Relaxed surfaces of PtAlBe4 (R-3m)

Miller indices refer to the conventional cell with roughly a = 4.4 Å, c = 21.4 Å. A slab's termination, or an adsorbate's site, needn't be the most stable one. Unless it was free, the lattice is the bulk crystal's, which may come from another functional.

A (0001) slab (4 Al, 16 Be and 4 Pt atoms), relaxed in r2SCAN with the first 8 atoms held:
24
Lattice="4.3582 0 0 -2.1791 3.7743 0 0 0 27.239" pbc="T T F"
Be 0 0 11.073
Pt 0 2.516 11.445
Be 1.09 0.629 12.895
Be 3.269 0.629 12.895
Be 2.179 2.516 12.895
Pt 0 2.516 14.344
Be 2.179 1.258 14.717
Al 0 0 15.125
Pt 0 0 7.319
Be 0 2.516 7.379
Al 2.179 1.258 7.603
Be 0 1.265 9.268
Be -1.084 3.142 9.268
Be 1.084 3.142 9.268
Al 2.179 1.258 10.611
Be -1.088 1.888 16.51
Be 1.088 1.888 16.51
Be 0 3.773 16.51
Al 0 0 17.933
Be 0 2.516 18.311
Pt 2.179 1.258 18.676
Be 0 1.25 20.084
Be -1.096 3.149 20.084
Be 1.096 3.149 20.084

A (0001) slab (4 Al, 16 Be and 4 Pt atoms), relaxed in r2SCAN with the first 8 atoms held:
24
Lattice="4.3582 0 0 -2.1791 3.7743 0 0 0 27.3012" pbc="T T F"
Pt 2.179 1.258 12.177
Be 0 0 12.549
Al 0 2.516 12.957
Be 1.09 0.629 14.344
Be 3.269 0.629 14.344
Be 2.179 2.516 14.344
Al 0 2.516 15.731
Be 2.179 1.258 16.139
Be 2.179 0.037 7.113
Be 1.122 1.869 7.113
Be 3.237 1.869 7.113
Al 0 0 8.376
Be 0 2.516 8.895
Pt 2.179 1.258 9.337
Be 0 1.258 10.725
Be -1.09 3.145 10.725
Be 1.09 3.145 10.725
Pt 0 0 16.517
Be -1.084 1.89 17.964
Be 1.084 1.89 17.964
Be 0 3.768 17.964
Pt 0 0 19.456
Be 0 2.516 19.784
Al 2.179 1.258 20.105

A (01-12) slab (6 Al, 24 Be and 6 Pt atoms), relaxed in r2SCAN with the first 12 atoms held:
36
Lattice="4.3582 0 0 0 7.6593 0 0 0 23.6127" pbc="T T F"
Be 0 0.068 10.684
Be 1.09 1.97 10.679
Be 3.269 1.97 10.679
Be 2.179 3.872 10.675
Be 1.09 5.799 10.679
Be 3.269 5.799 10.679
Al 2.179 0.04 12.006
Pt 0 3.811 11.986
Be 0 1.35 12.462
Be 2.179 5.179 12.462
Al 2.179 2.66 12.917
Pt 0 6.548 12.938
Be 2.179 1.27 7.064
Be 1.087 3.257 7.099
Be 3.271 3.257 7.099
Be 0 5.094 7.18
Be 1.144 7.004 7.181
Be 3.214 7.004 7.181
Al 0 1.283 8.298
Pt 2.179 5.04 8.387
Be 2.179 2.559 8.863
Be 0 6.429 8.898
Al 0 3.893 9.342
Pt 2.179 0.107 9.438
Be 1.085 4.552 14.224
Be 3.273 4.552 14.224
Be 2.179 6.495 14.224
Be 1.091 0.725 14.264
Be 3.267 0.725 14.264
Be 0 2.638 14.252
Pt 2.179 2.551 15.502
Al 0 6.491 15.755
Be 2.179 0.099 16.096
Be 0 3.93 16.061
Pt 2.179 5.305 16.175
Al 0 1.476 16.439

A (10-11) slab (6 Al, 24 Be and 6 Pt atoms), relaxed in r2SCAN with the first 12 atoms held:
36
Lattice="4.3582 0 0 -2.1791 7.3428 0 0 0 24.6812" pbc="T T F"
Be 2.179 5.979 10.828
Pt 2.179 2.075 11.507
Be 0 0.647 11.756
Be -1.09 4.318 11.756
Be 1.09 4.318 11.756
Pt 0 6.561 12.004
Be 0 2.658 12.683
Al 2.179 6.008 13.377
Be 1.09 0.97 13.615
Be 3.269 0.97 13.615
Be 0 4.641 13.615
Al 2.179 3.275 13.853
Be 0.002 5.345 7.266
Be -1.059 3.619 7.948
Be 1.06 3.618 7.949
Be 2.178 0.026 7.973
Pt -0.001 1.41 8.069
Pt 2.178 5.85 8.287
Be 2.177 1.974 8.867
Al 0 5.356 9.656
Be 1.085 0.302 9.893
Be 3.272 0.302 9.892
Be 2.179 3.996 9.869
Al 0 2.648 10.162
Be -0.001 6.626 14.608
Pt -0.001 2.68 15.137
Be 2.179 1.293 15.483
Be -1.09 4.944 15.483
Be 1.09 4.944 15.482
Pt 2.178 7.194 15.835
Be 2.179 3.31 16.424
Al 0 6.66 17.216
Be 1.06 1.624 17.279
Be 3.298 1.625 17.279
Be 2.179 5.285 17.307
Al -0.001 3.869 17.581

A (11-26) slab (12 Al, 48 Be and 12 Pt atoms), relaxed in r2SCAN with the first 26 atoms held:
72
Lattice="7.5486 0 0 2.5162 8.4456 0 0 0 25.4193" pbc="T T F"
Be 6.291 3.948 10.843
Be 7.549 8.17 10.843
Al 1.258 0.913 11.559
Pt 2.516 5.189 11.591
Be 3.774 1.262 11.769
Be 4.403 3.385 11.776
Be 8.178 3.385 11.776
Be 5.032 5.509 11.783
Be 5.661 7.608 11.776
Be 9.436 7.608 11.776
Pt 6.291 1.582 11.962
Al 7.549 5.858 11.994
Be 2.516 2.823 12.71
Be 3.774 7.046 12.71
Al 7.549 8.234 13.425
Pt 6.291 4.065 13.458
Be 7.549 0.138 13.636
Be 4.403 2.261 13.643
Be 8.178 2.261 13.643
Be 8.807 4.384 13.65
Be 5.661 6.484 13.643
Be 9.436 6.484 13.643
Pt 2.516 0.457 13.828
Al 3.774 4.733 13.86
Be 6.291 1.699 14.576
Be 7.549 5.921 14.576
Be 5.058 2.095 7.262
Al 1.231 3.222 7.854
Be 6.958 1.446 7.979
Be 3.114 1.498 7.993
Be 3.757 3.537 8.032
Be 4.511 5.635 8.061
Be 8.036 5.646 8.093
Pt 2.552 7.366 8.08
Be 4.957 7.766 8.064
Al 7.59 8.187 8.137
Pt 6.241 3.757 8.329
Be 1.258 0.894 8.88
Be 2.488 5.098 8.883
Al 5.015 2.028 9.722
Pt 6.294 6.326 9.673
Be 3.171 0.297 9.863
Be 6.923 0.299 9.904
Be 7.574 2.408 9.902
Be 4.392 4.496 9.905
Be 8.168 4.517 9.92
Be 8.788 6.632 9.892
Al 3.801 6.976 10.149
Pt 2.519 2.676 10.177
Pt 2.492 2.996 15.255
Al 3.757 7.111 15.292
Be 0.61 1.134 15.538
Be 4.394 1.149 15.517
Be 5.025 3.229 15.536
Be 5.702 5.323 15.55
Be 6.321 7.476 15.503
Be 1.866 5.355 15.593
Pt 8.806 7.772 15.582
Al 7.55 3.594 15.808
Be 2.533 0.578 16.459
Be 3.802 4.781 16.55
Pt 6.27 1.776 17.112
Pt 5.089 6.676 17.334
Be 4.411 0.014 17.373
Be 1.205 2.115 17.438
Be 5.687 4.111 17.424
Be 1.932 4.179 17.434
Al 7.608 6.059 17.355
Be 3.222 8.415 17.422
Be 2.586 6.36 17.465
Al 3.723 2.474 17.618
Be 8.863 8.052 18.089
